Relaxed crystal structures

KLiTe (P63/mmc), relaxed in r2SCAN:
{"group": "P6_3/mmc", "cell": {"a": 4.77, "c": 9.513}, "sites": [["K", "2a", 0, 0, 0], ["Li", "2c", "1/3", "2/3", 0.25], ["Te", "2d", "1/3", "2/3", 0.75]]}

Rb2Te (P63/mmc), relaxed in r2SCAN:
{"group": "P6_3/mmc", "cell": {"a": 6.104, "c": 7.957}, "sites": [["Rb", "2a", 0, 0, 0], ["Rb", "2c", "1/3", "2/3", 0.25], ["Te", "2d", "1/3", "2/3", 0.75]]}

CsNaTe (P63/mmc), relaxed in r2SCAN:
{"group": "P6_3/mmc", "cell": {"a": 5.325, "c": 10.394}, "sites": [["Cs", "2a", 0, 0, 0], ["Na", "2c", "1/3", "2/3", 0.25], ["Te", "2d", "1/3", "2/3", 0.75]]}

RbLiTe (P63/mmc), relaxed in r2SCAN:
{"group": "P6_3/mmc", "cell": {"a": 4.809, "c": 10.286}, "sites": [["Rb", "2a", 0, 0, 0], ["Li", "2c", "1/3", "2/3", 0.25], ["Te", "2d", "1/3", "2/3", 0.75]]}

KNaTe (P63/mmc), relaxed in r2SCAN:
{"group": "P6_3/mmc", "cell": {"a": 5.301, "c": 8.292}, "sites": [["K", "2a", 0, 0, 0], ["Na", "2c", "1/3", "2/3", 0.25], ["Te", "2d", "1/3", "2/3", 0.75]]}

KCuTe (P63/mmc), relaxed in r2SCAN:
{"group": "P6_3/mmc", "cell": {"a": 4.442, "c": 10.054}, "sites": [["K", "2a", 0, 0, 0], ["Cu", "2c", "1/3", "2/3", 0.25], ["Te", "2d", "1/3", "2/3", 0.75]]}

Cs2Pt (P63/mmc), relaxed in r2SCAN:
{"group": "P6_3/mmc", "cell": {"a": 5.775, "c": 7.899}, "sites": [["Cs", "2a", 0, 0, 0], ["Cs", "2c", "1/3", "2/3", 0.25], ["Pt", "2d", "1/3", "2/3", 0.75]]}

Cs2Pt (P63/mmc), relaxed in PBE0:
{"group": "P6_3/mmc", "cell": {"a": 5.809, "c": 8.129}, "sites": [["Cs", "2a", 0, 0, 0], ["Cs", "2c", "1/3", "2/3", 0.25], ["Pt", "2d", "1/3", "2/3", 0.75]]}

K2Te (P63/mmc), relaxed in r2SCAN:
{"group": "P6_3/mmc", "cell": {"a": 5.838, "c": 7.68}, "sites": [["K", "2a", 0, 0, 0], ["K", "2c", "1/3", "2/3", 0.25], ["Te", "2d", "1/3", "2/3", 0.75]]}
